Relaxed structures: R-3m NaErS2(0001) on C2/m Lu2Si2O7(110)

6 cells of NaErS2(0001) on 3 of Lu2Si2O7(110), with [2-1-10] along [1-1-2]; the film is strained by −0.1% and −3.2% in the plane and +1.4% along its normal. The learned potential PET-MAD placed the film on the substrate, for up to three pairs of terminations. DFT then relaxed up to 6 Å on each side of the interface, with the rest of the substrate held and the rest of the film rigid, and the same atoms of each slab alone.

The interface (18 Er, 24 Lu, 18 Na, 84 O, 36 S and 24 Si atoms), relaxed in r2SCAN+rVV10:
204
Lattice="-5.4037 5.4596 0 -8.6944 -5.4596 0 0 0 53.76" pbc="T T F"
O -9.086 -2.78 6.558
O -9.791 2.679 6.558
O -5.091 2.679 6.558
O -11.341 0.365 6.813
O -6.642 0.365 6.813
O -1.942 0.365 6.813
Lu -12.291 -1.463 7.215
Lu -7.592 -1.463 7.215
Lu -2.893 -1.463 7.215
Si -9.93 -3.809 7.472
Si -10.634 1.651 7.472
Si -5.934 1.651 7.472
O -11.047 -2.828 8.233
O -6.348 -2.828 8.233
O -7.052 2.632 8.233
O -8.972 -4.335 8.723
O -9.676 1.124 8.723
O -4.977 1.124 8.723
O -12.981 -1.112 9.164
O -8.282 -1.112 9.164
O -3.582 -1.112 9.164
Si -13.858 0.084 9.856
Si -9.159 0.084 9.856
Si -4.459 0.084 9.856
Lu -11.536 -2.468 10.324
Lu -6.837 -2.468 10.324
Lu -7.541 2.991 10.324
O -10.401 -0.593 10.649
O -5.702 -0.593 10.649
O -1.002 -0.593 10.649
O -7.546 -4.461 10.852
O -8.251 0.999 10.852
O -3.551 0.999 10.852
O -10.113 -3.196 11.934
O -5.413 -3.196 11.934
O -6.118 2.264 11.934
O -7.978 -1.536 11.953
O -3.279 -1.536 11.953
O -3.983 3.923 11.953
Lu -11.512 0.255 12.37
Lu -6.812 0.255 12.37
Lu -2.113 0.255 12.37
Si -9.185 -2.186 12.819
Si -4.486 -2.186 12.819
Si -5.191 3.274 12.819
O -10.113 -1.054 13.54
O -5.413 -1.054 13.54
O -6.118 4.406 13.54
O -8.458 -3.057 13.98
O -9.162 2.402 13.98
O -4.463 2.402 13.98
O -12.206 0.399 14.42
O -7.507 0.399 14.42
O -2.808 0.398 14.42
Si -7.73 -3.929 15.142
Si -8.434 1.531 15.142
Si -3.735 1.531 15.142
Lu -10.807 -0.91 15.591
Lu -6.108 -0.91 15.591
Lu -6.812 4.549 15.591
O -8.938 -4.578 16.008
O -6.803 -2.919 16.027
O -9.642 0.881 16.008
O -4.943 0.881 16.008
O -7.507 2.541 16.027
O -2.808 2.541 16.027
O -9.408 -1.667 17.175
O -4.709 -1.667 17.175
O -11.973 -0.008 17.194
O -7.274 -0.008 17.194
O -2.574 -0.008 17.194
O -5.413 3.792 17.175
Lu -10.103 -3.676 17.611
Lu -10.807 1.784 17.611
Lu -6.108 1.784 17.611
Si -13.181 -0.657 18.06
Si -8.481 -0.657 18.06
Si -3.782 -0.657 18.06
O -8.704 -4.985 18.782
O -9.408 0.475 18.782
O -4.709 0.475 18.782
O -12.453 -1.529 19.222
O -7.753 -1.529 19.222
O -3.054 -1.529 19.222
O -6.098 -3.533 19.662
O -6.803 1.927 19.662
O -2.103 1.927 19.662
Si -7.026 -2.4 20.384
Si -7.73 3.06 20.384
Si -3.031 3.06 20.384
Lu -10.103 0.618 20.832
Lu -5.404 0.618 20.832
Lu -0.704 0.618 20.832
O -8.233 -3.05 21.25
O -8.938 2.41 21.25
O -4.238 2.41 21.25
O -10.798 -1.39 21.269
O -6.098 -1.39 21.269
O -6.803 4.07 21.269
O -3.895 -0.157 22.216
O -13.415 -0.16 22.297
O -8.73 -0.101 22.331
O -11.247 1.495 22.494
O -1.788 1.514 22.487
O -6.557 1.487 22.599
Lu -4.654 -2.119 22.771
Lu -9.354 -2.126 22.863
Lu -5.386 3.312 22.906
Si -2.915 0.633 23.25
Si -12.468 0.749 23.261
Si -7.883 0.868 23.34
O -7.942 -3.577 24.055
O -2.102 -0.559 24.062
O -8.803 1.995 24.079
O -11.863 -0.441 24.214
O -3.768 1.65 24.188
O -7.405 -0.27 24.421
O -4.956 -1.311 24.701
O -9.8 -1.817 25.026
O -5.713 3.366 25.123
Si -6.256 -0.693 25.464
Si -6.879 4.471 25.539
Si -10.986 -0.786 25.574
Lu -8.595 -3.195 26.04
Lu -9.754 2.562 26.037
Lu -4.314 2.046 26.132
O -6.72 -2.074 26.24
O -0.796 0.346 26.184
O -10.442 0.599 26.168
O -5.855 0.531 26.429
O -7.988 3.674 26.397
O -11.921 -1.681 26.528
Na -6.942 2.177 27.707
Na -13.258 -0.304 27.792
Na -6.808 -1.269 28.192
S -8.573 -3.118 29.044
S -3.83 1.513 29.139
S -4.69 -2.223 29.285
S -6.421 4.135 29.409
S -11.247 -0.4 29.457
S -7.602 0.604 29.575
Er -1.597 0.898 30.644
Er -6.414 -3.71 30.796
Er -5.32 -0.014 30.846
Er -9.189 -0.97 30.926
Er -4.248 3.604 30.881
Er -8.06 2.729 31.005
S -6.963 -1.574 32.342
S -13.561 0.336 32.286
S -10.791 -2.53 32.364
S -3.183 -0.538 32.359
S -9.727 1.178 32.437
S -5.867 2.085 32.436
Na -8.637 -3.044 34.174
Na -4.838 -2.134 34.174
Na -11.338 -0.314 34.174
Na -7.54 0.595 34.174
Na -3.741 1.505 34.174
Na -6.443 4.235 34.174
S -6.461 -3.665 35.968
S -9.163 -0.935 35.968
S -5.364 -0.025 35.968
S -1.566 0.885 35.968
S -8.066 2.705 35.968
S -4.268 3.615 35.968
Er -10.803 -2.438 37.493
Er -7.004 -1.528 37.493
Er -3.205 -0.618 37.493
Er -13.505 0.292 37.493
Er -9.706 1.202 37.493
Er -5.907 2.112 37.493
S -8.645 -3.032 39.018
S -4.846 -2.122 39.018
S -11.347 -0.302 39.018
S -7.548 0.608 39.018
S -3.75 1.518 39.018
S -6.451 4.247 39.018
Na -6.47 -3.651 40.812
Na -9.172 -0.921 40.812
Na -5.373 -0.011 40.812
Na -1.574 0.899 40.812
Na -8.075 2.719 40.812
Na -4.276 3.629 40.812
S -10.83 -2.426 42.6
S -6.991 -1.525 42.606
S -3.232 -0.607 42.6
S -13.491 0.295 42.606
S -9.733 1.213 42.6
S -5.894 2.115 42.606
Er -8.672 -3.015 44.132
Er -7.576 0.625 44.132
Er -6.479 4.265 44.132
Er -4.837 -2.12 44.184
Er -11.337 -0.3 44.184
Er -3.74 1.519 44.184
S -6.501 -3.615 45.74
S -9.197 -0.876 45.695
S -5.404 0.025 45.74
S -1.599 0.944 45.695
S -8.1 2.764 45.695
S -4.307 3.665 45.74
Na -8.172 -5.1 47.127
Na -7.075 -1.46 47.127
Na -5.978 2.18 47.127

The strained slab of R-3m NaErS2(0001) alone (18 Er, 18 Na and 36 S atoms), relaxed in r2SCAN+rVV10:
72
Lattice="-5.4037 5.4596 0 -8.6944 -5.4596 0 0 0 33.6" pbc="T T F"
Na -6.947 -1.589 7.224
Na -13.448 0.232 7.224
Na -5.85 2.051 7.224
S -8.623 -3.071 8.609
S -7.527 0.568 8.609
S -6.43 4.208 8.609
S -4.821 -2.169 8.651
S -11.322 -0.349 8.651
S -3.724 1.47 8.651
Er -9.189 -0.93 10.135
Er -1.592 0.889 10.136
Er -8.092 2.709 10.135
Er -6.445 -3.675 10.177
Er -5.348 -0.035 10.177
Er -4.251 3.604 10.177
S -10.792 -2.444 11.68
S -7.029 -1.525 11.678
S -3.194 -0.624 11.68
S -13.529 0.294 11.678
S -9.695 1.196 11.68
S -5.932 2.114 11.678
Na -8.65 -3.035 13.48
Na -4.851 -2.125 13.48
Na -11.352 -0.305 13.48
Na -7.553 0.605 13.48
Na -3.755 1.515 13.48
Na -6.457 4.244 13.48
S -6.475 -3.656 15.274
S -9.177 -0.926 15.274
S -5.378 -0.016 15.274
S -1.579 0.894 15.274
S -8.08 2.714 15.274
S -4.281 3.624 15.274
Er -10.816 -2.429 16.799
Er -7.018 -1.519 16.799
Er -3.219 -0.609 16.799
Er -13.518 0.301 16.799
Er -9.72 1.211 16.799
Er -5.921 2.121 16.799
S -8.659 -3.023 18.324
S -4.86 -2.113 18.324
S -11.361 -0.293 18.324
S -7.562 0.617 18.324
S -3.763 1.527 18.324
S -6.465 4.257 18.324
Na -6.483 -3.642 20.117
Na -9.185 -0.912 20.117
Na -5.386 -0.002 20.117
Na -1.588 0.908 20.117
Na -8.088 2.728 20.117
Na -4.29 3.638 20.117
S -10.844 -2.417 21.905
S -7.005 -1.515 21.911
S -3.246 -0.597 21.905
S -13.505 0.304 21.911
S -9.747 1.223 21.905
S -5.908 2.124 21.911
Er -8.686 -3.006 23.437
Er -7.589 0.634 23.437
Er -6.492 4.274 23.437
Er -4.85 -2.111 23.489
Er -11.351 -0.291 23.489
Er -3.753 1.529 23.489
S -6.515 -3.605 25.045
S -9.21 -0.867 25.001
S -5.418 0.034 25.045
S -1.613 0.953 25.001
S -8.114 2.773 25.001
S -4.321 3.674 25.045
Na -8.185 -5.09 26.432
Na -7.089 -1.451 26.432
Na -5.992 2.189 26.432
